Relaxed point defects in AlInCu2O4 (P2/c)

Each is one defect in a periodic cell, named by the atoms that it adds and removes. Nearby atoms may have rearranged, and its site needn't be the most stable one. Unless it was free, the lattice is the bulk crystal's, which may come from another functional.

One Cu vacancy (Al12Cu23In12O48, charge -1), loosely relaxed in r2SCAN:
95
Lattice="7.5457 6.2289 -5.0298 7.5457 -6.2289 -5.0298 -10.3872 0 -5.0289" pbc="T T T"
Al 4.343 0.756 -13.838
O 3.084 -0.616 -13.214
O 4.757 0.625 -11.923
O 4.738 -2.159 -11.735
Cu 0.559 -2.09 -11.384
Al 3.527 -0.719 -11.317
Al 9.508 -0.719 -11.315
Cu 0.537 0.632 -11.324
Cu 6.492 0.59 -11.269
In 3.517 2.299 -11.321
Cu 0.534 4.099 -11.31
O 2.329 -2.154 -10.939
O 2.287 0.629 -10.687
O 8.254 0.608 -10.686
O 3.958 -0.65 -9.419
O -1.989 -0.612 -9.436
O 9.956 -0.636 -9.424
O -1.989 5.594 -9.434
O 9.907 2.156 -9.259
O -2.047 -4.067 -9.201
O 3.982 -4.067 -9.231
O -2.032 2.168 -9.215
O 3.943 2.157 -9.212
Cu 5.756 -4.098 -8.788
In -3.164 -2.335 -8.8
In 2.678 -2.329 -8.815
In 8.708 -2.299 -8.797
Cu -0.245 -0.564 -8.803
Cu 5.717 -0.637 -8.802
Cu 11.713 -0.62 -8.801
Al -3.231 0.713 -8.806
Al 2.743 0.712 -8.802
Al 8.718 0.718 -8.816
Cu -0.244 2.147 -8.804
Cu 5.733 2.127 -8.816
In -3.236 3.944 -8.806
In 2.75 3.945 -8.803
Cu -0.243 5.571 -8.803
O -4.471 -4.065 -8.374
O 1.567 -4.067 -8.404
O -4.431 2.159 -8.395
O 1.544 2.17 -8.391
O 7.519 2.164 -8.401
O -4.445 -0.65 -8.188
O 1.5 -0.61 -8.17
O 7.475 -0.623 -8.181
O 1.502 5.594 -8.171
O 3.195 -5.618 -6.899
O -2.776 0.628 -6.921
O 3.197 0.634 -6.912
O 9.171 0.636 -6.925
O -2.82 -2.154 -6.671
O 3.155 -2.151 -6.695
O 9.151 -2.139 -6.705
O 3.163 4.06 -6.693
O 9.137 4.059 -6.705
In 1.888 -3.937 -6.353
Cu 4.949 -5.612 -6.289
Cu 4.948 -2.127 -6.29
Al -4.017 -0.718 -6.289
Al 1.967 -0.717 -6.285
Al 7.93 -0.718 -6.292
Cu -6.979 0.589 -6.339
Cu -1.027 0.633 -6.283
Cu 4.949 0.624 -6.29
In -4.006 2.301 -6.285
In 1.963 2.296 -6.283
In 7.935 2.296 -6.293
Cu -1.023 4.099 -6.295
Cu 4.949 4.103 -6.287
In 8.009 -3.936 -6.216
Cu -1.049 -2.086 -6.224
O -5.226 -2.158 -5.873
O 0.746 -2.137 -5.874
O 6.74 -2.149 -5.886
O 0.761 4.06 -5.874
O 6.736 4.061 -5.885
O 6.703 -5.616 -5.678
O -5.244 0.628 -5.684
O 0.726 0.639 -5.652
O 6.7 0.636 -5.667
O -3.57 -0.619 -4.393
O 2.424 -0.623 -4.397
O 2.381 2.163 -4.176
Cu 4.143 -4.099 -3.79
In 1.192 -2.299 -3.783
Cu -1.812 -0.618 -3.776
Cu 4.183 -0.637 -3.777
Al 1.181 0.718 -3.762
Al -4.829 0.751 -3.769
Cu 4.167 2.126 -3.763
O -0.008 2.157 -3.314
O -0.056 -0.635 -3.152
O 1.645 0.608 -1.892
Al 0.39 -0.718 -1.26

One Al vacancy (Al11Cu24In12O48, charge -3), loosely relaxed in r2SCAN:
95
Lattice="7.5457 6.2289 -5.0298 7.5457 -6.2289 -5.0298 -10.3872 0 -5.0289" pbc="T T T"
O 2.874 -0.843 -12.997
O 4.73 -2.191 -11.677
O 4.752 0.542 -11.643
In 3.565 2.215 -11.446
Cu 0.567 4.073 -11.386
Al 3.499 -0.734 -11.284
Al 9.507 -0.742 -11.319
Cu 0.517 0.604 -11.303
Cu 0.515 -2.156 -11.244
Cu 6.491 0.577 -11.207
O 2.297 -2.216 -10.786
O 8.272 0.605 -10.705
O 2.244 0.615 -10.639
O -1.789 5.381 -9.642
O -2 -0.554 -9.435
O 9.93 -0.645 -9.435
O 3.943 -0.661 -9.341
O 3.982 -4.095 -9.209
O -1.87 -3.743 -9.247
O 9.873 2.125 -9.236
O -2.046 2.221 -9.197
O 3.92 2.154 -9.23
Cu -0.156 -3.946 -8.854
Cu -0.16 5.527 -8.904
Cu 5.769 -4.124 -8.8
In -3.229 -2.257 -8.806
In 2.777 -2.322 -8.753
In 8.72 -2.323 -8.766
Cu -0.25 -0.611 -8.799
Cu 5.714 -0.631 -8.779
Al 2.728 0.715 -8.812
Al 8.695 0.7 -8.808
Al -3.232 0.786 -8.804
Cu 5.703 2.106 -8.811
Cu -0.265 2.159 -8.789
In 2.752 3.903 -8.842
In -3.232 4.167 -8.803
Cu 11.635 -0.697 -8.707
O 1.597 -4.1 -8.375
O -4.594 -3.74 -8.361
O 7.491 2.135 -8.399
O -4.419 2.222 -8.411
O 1.523 2.156 -8.376
O -4.464 -0.554 -8.174
O 7.477 -0.633 -8.184
O 1.542 5.584 -8.174
O 1.498 -0.635 -8.149
O 3.197 -5.625 -6.904
O 3.191 0.632 -6.912
O 9.157 0.629 -6.924
O -2.775 0.657 -6.905
O 9.174 4.01 -6.822
O 3.161 -2.176 -6.659
O 9.13 -2.157 -6.698
O -2.81 -2.124 -6.671
O 3.162 4.05 -6.714
Cu 4.977 -5.654 -6.398
In 1.958 -3.966 -6.291
Cu -1.03 -2.104 -6.301
Cu 4.95 -2.106 -6.271
Al -4.011 -0.717 -6.294
Al 1.961 -0.717 -6.29
Al 7.934 -0.718 -6.285
Cu -6.983 0.609 -6.3
Cu -1.026 0.649 -6.281
Cu 4.949 0.646 -6.297
In -4.034 2.321 -6.308
In 1.961 2.3 -6.29
In 7.956 2.321 -6.27
Cu 4.958 4.069 -6.331
In 7.904 -4.01 -6.16
Cu -1.037 4.075 -6.243
O 6.718 -5.686 -5.968
O -5.205 -2.156 -5.88
O 0.76 -2.173 -5.919
O 6.731 -2.122 -5.908
O 6.738 4.039 -5.93
O 0.76 4.051 -5.864
O -5.234 0.629 -5.654
O 0.733 0.635 -5.668
O 6.698 0.658 -5.674
O -3.555 -0.634 -4.394
O 2.426 -0.636 -4.431
O 2.399 2.154 -4.204
In 1.151 -2.322 -3.826
Cu -1.79 -0.631 -3.802
Cu 4.173 -0.608 -3.781
Al -4.77 0.701 -3.771
Al 1.195 0.714 -3.767
Cu 4.188 2.159 -3.79
Cu 4.083 -3.952 -3.736
O 0.007 2.156 -3.348
O -0.02 -0.66 -3.238
O 1.678 0.615 -1.939
Al 0.425 -0.736 -1.295

One In vacancy (Al12Cu24In11O48, charge -3), loosely relaxed in r2SCAN:
95
Lattice="7.5457 6.2289 -5.0298 7.5457 -6.2289 -5.0298 -10.3872 0 -5.0289" pbc="T T T"
Al 4.312 0.697 -13.835
O 3.08 -0.71 -13.202
O 4.77 0.578 -11.933
O 4.735 -2.182 -11.7
In 3.604 2.407 -11.536
Cu 0.553 0.643 -11.352
Cu 0.551 -2.109 -11.307
Al 3.528 -0.707 -11.326
Al 9.506 -0.727 -11.32
Cu 6.518 0.604 -11.326
Cu 0.526 4.118 -11.327
O 2.334 -2.158 -10.894
O 8.276 0.631 -10.707
O 2.31 0.659 -10.73
O -1.943 -0.536 -9.479
O 3.975 -0.622 -9.427
O 9.957 -0.644 -9.439
O -2.001 5.518 -9.437
O 3.951 2.162 -9.292
O -1.977 -4.251 -9.158
O 3.952 -4.05 -9.203
O -2.031 2.168 -9.211
O 9.908 2.167 -9.227
Al 2.747 0.755 -8.865
Cu 5.731 2.143 -8.853
In 2.789 3.928 -8.859
Cu -0.234 -4.166 -8.777
Cu 5.737 -4.086 -8.762
In 2.751 -2.283 -8.8
Cu 11.711 -0.658 -8.797
Cu -0.25 -0.608 -8.829
Cu 5.737 -0.603 -8.808
Al -3.234 0.582 -8.804
Al 8.721 0.718 -8.804
Cu -0.243 2.132 -8.813
In -3.232 3.892 -8.801
Cu -0.244 5.573 -8.815
In 8.678 -2.301 -8.749
O -4.489 -4.249 -8.452
O 1.558 -4.06 -8.384
O -4.436 2.17 -8.399
O 1.55 2.182 -8.4
O 7.515 2.18 -8.408
O 1.51 -0.606 -8.19
O 7.497 -0.589 -8.216
O 1.509 5.587 -8.172
O -4.528 -0.531 -8.128
O 3.189 -5.598 -6.904
O 9.182 0.642 -6.945
O -2.763 0.652 -6.901
O 3.19 0.651 -6.933
O 3.15 -2.142 -6.691
O 9.164 -2.148 -6.687
O 3.161 4.064 -6.72
O 9.131 4.068 -6.714
O -2.793 -2.106 -6.529
Al -4.002 -0.753 -6.384
Cu 4.945 -5.623 -6.282
In 1.958 -3.922 -6.291
Cu -1.032 -2.102 -6.256
Cu 4.95 -2.102 -6.319
Al 1.96 -0.695 -6.291
Cu -7.023 0.644 -6.255
Cu -1.022 0.638 -6.277
Cu 4.941 0.634 -6.302
In -4.025 2.275 -6.298
In 1.961 2.311 -6.29
In 7.942 2.274 -6.283
Cu -1.029 4.088 -6.267
Cu 4.948 4.09 -6.304
Al 7.922 -0.753 -6.196
In 7.859 -3.822 -6.074
O 6.711 -2.105 -6.049
O -5.245 -2.146 -5.891
O 0.768 -2.14 -5.889
O 6.731 4.049 -5.905
O 0.759 4.065 -5.858
O 6.696 -5.65 -5.678
O 6.682 0.653 -5.68
O -5.263 0.642 -5.634
O 0.73 0.653 -5.649
O -3.577 -0.591 -4.365
O 2.409 -0.608 -4.392
O 2.37 2.18 -4.181
Cu 4.157 -4.167 -3.808
In 1.171 -2.281 -3.779
Cu -1.815 -0.602 -3.777
Cu 4.168 -0.604 -3.75
Al -4.8 0.719 -3.776
Cu 4.164 2.135 -3.771
Al 1.173 0.754 -3.716
O -0.029 2.163 -3.289
O -0.057 -0.62 -3.153
O 1.61 0.658 -1.851
Al 0.391 -0.707 -1.256

One interstitial O atom (Al12Cu24In12O49, charge -2), relaxed in r2SCAN:
97
Lattice="7.5457 6.2289 -5.0298 7.5457 -6.2289 -5.0298 -10.3872 0 -5.0289" pbc="T T T"
Al 4.289 0.711 -13.841
O 3.072 -0.61 -13.236
O 4.745 0.623 -11.94
O 4.767 -2.148 -11.755
Cu 0.517 -2.138 -11.464
Cu 6.541 0.665 -11.403
Al 3.523 -0.733 -11.314
Al 9.512 -0.73 -11.312
Cu 0.516 0.592 -11.338
In 3.51 2.288 -11.328
Cu 0.542 4.117 -11.311
O 2.364 -2.168 -11.105
O 2.269 0.635 -10.702
O 8.274 0.631 -10.694
O 0.216 -2.366 -9.461
O 3.876 -0.689 -9.424
O -2.084 -0.585 -9.447
O 9.918 -0.642 -9.421
O -2.01 5.58 -9.434
O -2.098 -4.111 -9.205
O 3.865 -4.031 -9.185
O 3.945 2.139 -9.224
O -2.06 2.175 -9.209
O 9.907 2.156 -9.199
In 2.256 -2.311 -8.926
In -3.207 -2.296 -8.815
In 8.634 -2.295 -8.826
Cu 5.63 -0.667 -8.792
Cu -0.309 -0.566 -8.762
Al -3.27 0.73 -8.811
Al 2.729 0.71 -8.794
Al 8.683 0.714 -8.822
Cu -0.262 2.067 -8.773
Cu 5.727 2.114 -8.807
Cu 11.683 2.112 -8.762
In -3.273 3.931 -8.806
In 2.76 3.917 -8.796
Cu -0.248 5.652 -8.774
Cu -0.28 -4.17 -8.75
Cu 5.648 -4.049 -8.747
Cu 11.658 -0.696 -8.722
O -4.465 -4.057 -8.391
O -4.461 2.156 -8.383
O 1.548 2.197 -8.394
O 7.51 2.176 -8.392
O 1.524 -4.287 -8.27
O -4.49 -0.638 -8.177
O 7.404 -0.598 -8.204
O 1.531 5.533 -8.162
O 1.466 -0.45 -8.086
O 3.235 -5.667 -6.881
O -2.802 0.627 -6.919
O 9.139 0.618 -6.935
O 3.214 0.666 -6.886
O 3.11 -2.145 -6.804
O 9.053 -2.14 -6.779
O -2.824 -2.164 -6.698
O 3.173 4.037 -6.675
O 9.146 4.076 -6.712
Cu 4.906 -2.122 -6.411
Cu -1.014 0.603 -6.366
Cu 4.971 -5.651 -6.281
In 2.036 -3.938 -6.282
In 7.955 -3.911 -6.273
Cu -1.025 -2.136 -6.305
Al -4.03 -0.716 -6.296
Al 1.961 -0.704 -6.301
Al 7.885 -0.714 -6.305
Cu -7.008 0.634 -6.274
Cu 4.945 0.676 -6.295
In -3.982 2.309 -6.256
In 1.945 2.287 -6.284
In 7.965 2.302 -6.282
Cu -1.006 4.124 -6.348
Cu 4.956 4.072 -6.285
O -5.218 -2.161 -5.873
O 0.764 -2.164 -5.879
O 6.676 -2.153 -5.889
O 0.758 4.065 -5.894
O 6.742 4.062 -5.895
O 6.71 -5.607 -5.679
O -5.25 0.619 -5.659
O 6.676 0.669 -5.688
O 0.707 0.638 -5.634
O -3.559 -0.635 -4.401
O 2.404 -0.626 -4.402
O 2.332 2.171 -4.17
In 1.158 -2.289 -3.788
Cu -1.809 -0.616 -3.782
Cu 4.148 -0.617 -3.764
Al -4.796 0.69 -3.753
Al 1.149 0.729 -3.771
Cu 4.115 2.184 -3.696
O -0.09 2.149 -3.349
O -0.064 -0.627 -3.143
O 1.622 0.634 -1.886
Al 0.398 -0.716 -1.252

One interstitial O atom (Al12Cu24In12O49, charge -1, atomic moments summing to 1 μB), loosely relaxed in r2SCAN:
97
Lattice="7.5457 6.2289 -5.0298 7.5457 -6.2289 -5.0298 -10.3872 0 -5.0289" pbc="T T T"
Al 4.29 0.712 -13.841
O 3.071 -0.612 -13.23
O 4.757 0.624 -11.941
O 4.759 -2.151 -11.752
Cu 0.505 -2.113 -11.413
Cu 6.527 0.641 -11.355
Al 3.522 -0.732 -11.314
Al 9.511 -0.73 -11.314
Cu 0.521 0.613 -11.349
In 3.512 2.29 -11.328
Cu 0.544 4.105 -11.332
O 2.348 -2.162 -11.067
O 2.27 0.636 -10.706
O 8.271 0.632 -10.699
O 0.181 -2.409 -9.395
O 3.885 -0.683 -9.425
O -2.072 -0.594 -9.448
O 9.922 -0.639 -9.423
O -1.998 5.59 -9.428
O -2.078 -4.102 -9.208
O 3.862 -4.031 -9.188
O 3.944 2.142 -9.225
O -2.053 2.17 -9.21
O 9.91 2.157 -9.196
In 2.32 -2.313 -8.906
Cu -0.268 -4.159 -8.752
In -3.226 -2.293 -8.817
In 8.638 -2.293 -8.825
Cu 5.635 -0.663 -8.786
Cu -0.3 -0.59 -8.781
Al -3.271 0.728 -8.815
Al 2.731 0.715 -8.8
Al 8.686 0.715 -8.817
Cu -0.259 2.093 -8.786
Cu 5.725 2.121 -8.805
In -3.271 3.931 -8.805
In 2.76 3.918 -8.799
Cu -0.247 5.604 -8.782
Cu 5.647 -4.05 -8.747
Cu 11.665 -0.676 -8.741
O -4.456 -4.061 -8.396
O -4.46 2.158 -8.384
O 1.541 2.193 -8.397
O 7.509 2.174 -8.397
O 1.516 -4.27 -8.28
O -4.491 -0.633 -8.178
O 7.41 -0.6 -8.203
O 1.518 5.543 -8.171
O 1.466 -0.471 -8.11
O 3.228 -5.659 -6.892
O -2.794 0.627 -6.922
O 9.142 0.621 -6.931
O 3.205 0.659 -6.895
O 3.111 -2.147 -6.8
O 9.058 -2.14 -6.767
O -2.821 -2.164 -6.703
O 3.172 4.045 -6.683
O 9.144 4.075 -6.71
Cu 4.908 -2.124 -6.404
Cu 4.968 -5.648 -6.286
In 2.04 -3.939 -6.273
In 7.936 -3.914 -6.285
Cu -1.034 -2.138 -6.273
Al -4.03 -0.718 -6.298
Al 1.957 -0.705 -6.302
Al 7.885 -0.711 -6.307
Cu -7.002 0.62 -6.308
Cu -1.029 0.616 -6.328
Cu 4.94 0.668 -6.297
In -3.988 2.309 -6.263
In 1.952 2.293 -6.285
In 7.956 2.301 -6.288
Cu -1.014 4.111 -6.337
Cu 4.956 4.079 -6.286
O -5.22 -2.161 -5.878
O 0.76 -2.167 -5.885
O 6.678 -2.154 -5.89
O 0.755 4.067 -5.897
O 6.744 4.067 -5.888
O 6.71 -5.606 -5.674
O -5.255 0.621 -5.664
O 6.674 0.664 -5.684
O 0.704 0.64 -5.647
O -3.562 -0.633 -4.404
O 2.4 -0.624 -4.408
O 2.337 2.172 -4.17
In 1.156 -2.29 -3.787
Cu -1.813 -0.616 -3.775
Cu 4.145 -0.618 -3.77
Al -4.798 0.689 -3.759
Al 1.148 0.729 -3.775
Cu 4.144 -4.112 -3.739
Cu 4.122 2.17 -3.717
O -0.09 2.152 -3.359
O -0.065 -0.625 -3.145
O 1.622 0.638 -1.887
Al 0.398 -0.715 -1.255

One interstitial Cu atom (Al12Cu25In12O48, charge +1), loosely relaxed in r2SCAN:
97
Lattice="7.5457 6.2289 -5.0298 7.5457 -6.2289 -5.0298 -10.3872 0 -5.0289" pbc="T T T"
Al 4.298 0.695 -13.828
O 3.069 -0.632 -13.203
O 4.772 0.624 -11.947
O 4.738 -2.16 -11.733
Cu 0.605 -2.13 -11.545
Al 3.538 -0.72 -11.311
Al 9.509 -0.726 -11.32
Cu 0.549 0.629 -11.333
Cu 6.524 0.617 -11.318
In 3.543 2.293 -11.311
Cu 0.554 4.099 -11.32
O 2.334 -2.164 -10.946
O 2.296 0.631 -10.693
O 8.275 0.626 -10.696
Cu -0.654 -2.372 -9.553
O -1.997 -0.625 -9.424
O 3.958 -0.649 -9.424
O 9.948 -0.64 -9.42
O -1.991 5.585 -9.423
O -2.036 -4.079 -9.221
O 3.915 -4.049 -9.2
O -2.026 2.17 -9.202
O 3.961 2.151 -9.211
O 9.915 2.16 -9.204
Cu 5.703 -4.074 -8.803
In -3.391 -2.293 -8.806
In 2.648 -2.296 -8.823
In 8.689 -2.299 -8.825
Cu 5.708 -0.654 -8.787
Cu 11.7 -0.64 -8.795
Al -3.252 0.741 -8.796
Al 2.759 0.728 -8.8
Al 8.718 0.715 -8.809
Cu 5.738 2.107 -8.78
Cu -0.24 2.23 -8.792
In -3.257 3.929 -8.804
In 2.78 3.929 -8.795
Cu -0.237 5.503 -8.803
Cu -0.272 -0.321 -8.659
Cu -0.272 -4.413 -8.647
O -4.452 -4.096 -8.392
O 1.527 -4.121 -8.364
O -4.446 2.169 -8.383
O 1.548 2.185 -8.397
O 7.522 2.151 -8.386
O -4.494 -0.593 -8.175
O 1.505 -0.572 -8.159
O 7.472 -0.634 -8.177
O 1.514 5.575 -8.183
O 3.202 -5.622 -6.913
O -2.774 0.626 -6.916
O 3.21 0.64 -6.905
O 9.177 0.615 -6.913
O -2.818 -2.161 -6.741
O 3.157 -2.153 -6.729
O 9.141 -2.171 -6.691
O 3.175 4.064 -6.686
O 9.156 4.07 -6.709
Cu -1.008 -2.138 -6.408
Cu 4.946 -5.634 -6.283
In 7.866 -3.964 -6.322
In 1.999 -3.936 -6.277
Cu 4.949 -2.11 -6.346
Al -4.016 -0.713 -6.285
Al 1.97 -0.713 -6.284
Al 7.914 -0.696 -6.311
Cu -7.006 0.634 -6.293
Cu -1.031 0.638 -6.266
Cu 4.958 0.642 -6.283
In -3.995 2.295 -6.277
In 1.972 2.299 -6.288
In 7.965 2.304 -6.285
Cu -1.024 4.092 -6.308
Cu 4.961 4.086 -6.284
O -5.203 -2.162 -5.879
O 0.76 -2.163 -5.902
O 6.735 -2.154 -5.887
O 0.757 4.066 -5.895
O 6.748 4.061 -5.883
O -5.254 0.631 -5.661
O 0.725 0.637 -5.66
O 6.71 0.639 -5.653
O 6.694 -5.624 -5.65
O -3.554 -0.623 -4.406
O 2.401 -0.634 -4.402
O 2.365 2.167 -4.17
Cu 4.147 -4.122 -3.757
In 1.146 -2.296 -3.787
Cu -1.812 -0.609 -3.761
Cu 4.143 -0.603 -3.77
Al -4.797 0.709 -3.772
Al 1.173 0.716 -3.774
Cu 4.149 2.151 -3.744
O -0.049 2.163 -3.384
O -0.062 -0.622 -3.143
O 1.621 0.639 -1.878
Al 0.405 -0.731 -1.259

One interstitial Al atom (Al13Cu24In12O48, charge +3), loosely relaxed in r2SCAN:
97
Lattice="7.5457 6.2289 -5.0298 7.5457 -6.2289 -5.0298 -10.3872 0 -5.0289" pbc="T T T"
Al 4.261 0.706 -13.835
O 3.013 -0.648 -13.172
O 4.735 0.62 -11.945
O 4.642 -2.174 -11.684
Cu 0.481 -2.087 -11.478
Cu 6.502 0.651 -11.373
Al 3.495 -0.717 -11.302
Al 9.46 -0.71 -11.342
Cu 0.51 0.642 -11.315
In 3.497 2.293 -11.318
Cu 0.511 4.088 -11.323
O 2.219 -2.162 -10.768
O 2.265 0.6 -10.676
O 8.245 0.663 -10.735
O 9.925 -0.622 -9.458
O -2.034 -0.6 -9.435
O 4.007 -0.602 -9.439
O -2.048 5.589 -9.422
O -2.057 -4.092 -9.222
O 3.981 -4.136 -9.22
Al 1.45 -2.282 -9.18
O -2.079 2.168 -9.204
O 3.923 2.165 -9.208
O 9.927 2.173 -9.237
Cu 5.833 -0.274 -8.999
In 8.676 -2.295 -8.852
Cu -0.288 -4.17 -8.822
In -3.187 -2.299 -8.762
Cu 11.662 -0.642 -8.8
Cu -0.319 -0.524 -8.779
Al -3.286 0.733 -8.796
Al 2.74 0.698 -8.816
Al 8.733 0.748 -8.82
Cu -0.291 2.128 -8.813
Cu 5.711 2.248 -8.812
In -3.29 3.928 -8.808
In 2.663 3.92 -8.819
Cu -0.293 5.606 -8.821
O 1.527 -3.911 -8.48
O -4.448 -4.06 -8.396
O 1.495 2.099 -8.41
O -4.493 2.17 -8.364
O 7.497 2.182 -8.414
In 4.597 -2.315 -8.276
O 1.49 -0.775 -8.25
O -4.481 -0.636 -8.167
O 7.475 -0.582 -8.209
O 1.457 5.648 -8.202
O 3.158 -5.571 -6.956
O 3.154 0.576 -6.957
O -2.807 0.633 -6.898
O 9.151 0.642 -6.919
O -2.815 -2.168 -6.668
O 3.198 -2.172 -6.666
O 9.067 -2.158 -6.749
O 3.106 4.072 -6.726
O 9.111 4.064 -6.692
Cu 4.908 -5.603 -6.3
In 1.964 -3.913 -6.317
In 7.902 -3.948 -6.301
Cu -1.03 -2.144 -6.27
Al -4.032 -0.728 -6.281
Al 1.965 -0.749 -6.291
Al 7.897 -0.697 -6.295
Cu -7.038 0.605 -6.283
Cu -1.047 0.61 -6.305
Cu 4.899 0.629 -6.292
In -4.076 2.295 -6.268
In 1.923 2.289 -6.309
In 7.897 2.306 -6.291
Cu -1.102 4.094 -6.28
Cu 4.899 4.094 -6.318
O -5.248 -2.165 -5.891
O 0.767 -2.17 -5.908
O 0.694 4.074 -5.914
O 6.681 4.068 -5.89
O 6.717 -2.164 -5.831
Cu 4.869 -2.109 -5.785
O 6.656 -5.604 -5.673
O 0.712 0.594 -5.702
O 6.648 0.635 -5.673
O -5.285 0.637 -5.642
O -3.587 -0.661 -4.393
O 2.421 -0.638 -4.408
O 2.348 2.158 -4.21
Cu -1.746 1.794 -3.907
Cu 4.165 -4.059 -3.804
In 1.183 -2.3 -3.773
Cu -1.833 -0.741 -3.78
Al -4.805 0.696 -3.79
Al 1.183 0.695 -3.785
Cu 4.119 2.153 -3.767
Cu 4.155 -0.636 -3.74
O -0.032 2.122 -3.395
O -0.084 -0.646 -3.17
O 1.603 0.617 -1.891
Al 0.354 -0.731 -1.264

One interstitial Al atom (Al13Cu24In12O48, charge +1), loosely relaxed in r2SCAN:
97
Lattice="7.5457 6.2289 -5.0298 7.5457 -6.2289 -5.0298 -10.3872 0 -5.0289" pbc="T T T"
Al 4.284 0.722 -13.834
O 3.026 -0.635 -13.188
O 4.729 0.623 -11.933
O 4.658 -2.154 -11.726
Al 9.47 -0.688 -11.352
Cu 6.495 0.65 -11.364
Al 3.462 -0.738 -11.287
Cu 0.507 0.646 -11.313
In 3.494 2.303 -11.318
Cu 0.509 4.113 -11.313
Cu 0.464 -2.117 -11.216
O 2.243 -2.154 -10.7
O 2.267 0.636 -10.702
O 8.246 0.672 -10.736
O 9.941 -0.604 -9.471
O 3.87 -0.74 -9.392
O -2.017 -0.583 -9.436
O -2.034 5.611 -9.438
O 9.927 2.188 -9.27
O -2.035 -4.078 -9.222
O 3.865 -3.941 -9.237
O -2.068 2.18 -9.226
O 3.924 2.158 -9.215
Cu 5.753 -0.263 -9.069
Cu -0.236 -3.993 -8.874
Al 2.571 -2.249 -8.855
Cu -0.25 -0.654 -8.873
In -3.174 -2.282 -8.767
In 8.709 -2.284 -8.839
Cu 11.683 -0.62 -8.827
Al -3.264 0.747 -8.803
Al 2.711 0.681 -8.826
Al 8.726 0.751 -8.832
Cu -0.277 2.116 -8.84
Cu 5.714 2.232 -8.829
In -3.256 3.948 -8.811
In 2.685 3.955 -8.825
Cu -0.278 5.654 -8.829
O 1.56 -3.838 -8.493
O -4.446 -4.051 -8.396
O 1.507 2.133 -8.425
O -4.474 2.187 -8.396
O 7.505 2.199 -8.424
O 1.516 -0.777 -8.29
O -4.484 -0.607 -8.164
O 7.484 -0.562 -8.225
O 1.47 5.676 -8.207
In 5.364 -2.422 -7.869
O 3.16 -5.55 -6.956
O 3.151 0.604 -6.955
O 3.115 -2.178 -6.936
O -2.814 0.665 -6.907
O 9.154 0.665 -6.93
O -2.833 -2.146 -6.667
O 9.083 -2.142 -6.721
O 3.118 4.091 -6.736
O 9.115 4.075 -6.704
In 1.917 -3.89 -6.365
Al 1.933 -0.745 -6.376
Cu 4.91 -5.574 -6.303
In 7.905 -3.938 -6.311
Cu -1.047 -2.123 -6.263
Al -4.039 -0.693 -6.284
Al 7.911 -0.682 -6.294
Cu -7.047 0.626 -6.284
Cu -1.044 0.618 -6.347
Cu 4.9 0.609 -6.299
In -4.119 2.34 -6.286
In 1.923 2.302 -6.326
In 7.893 2.314 -6.304
Cu -1.092 4.102 -6.277
Cu 4.906 4.124 -6.313
O -5.246 -2.143 -5.888
O 0.746 -2.148 -5.887
O 0.714 4.087 -5.916
O 6.692 4.082 -5.893
O 6.686 -2.15 -5.801
O 6.665 -5.595 -5.675
O -5.292 0.642 -5.668
O 0.713 0.601 -5.73
O 6.655 0.643 -5.678
Cu 4.651 -2.113 -5.51
O -3.589 -0.593 -4.399
O 2.427 -0.64 -4.448
Cu -1.774 1.745 -4.191
O 2.371 2.161 -4.234
Cu 4.169 -4.053 -3.834
In 1.185 -2.288 -3.786
Cu -1.836 -0.707 -3.785
Al 1.179 0.704 -3.813
Al -4.83 0.799 -3.801
Cu 4.146 2.159 -3.817
Cu 4.138 -0.575 -3.714
O -0.019 2.105 -3.439
O -0.077 -0.646 -3.177
O 1.605 0.621 -1.91
Al 0.358 -0.714 -1.275
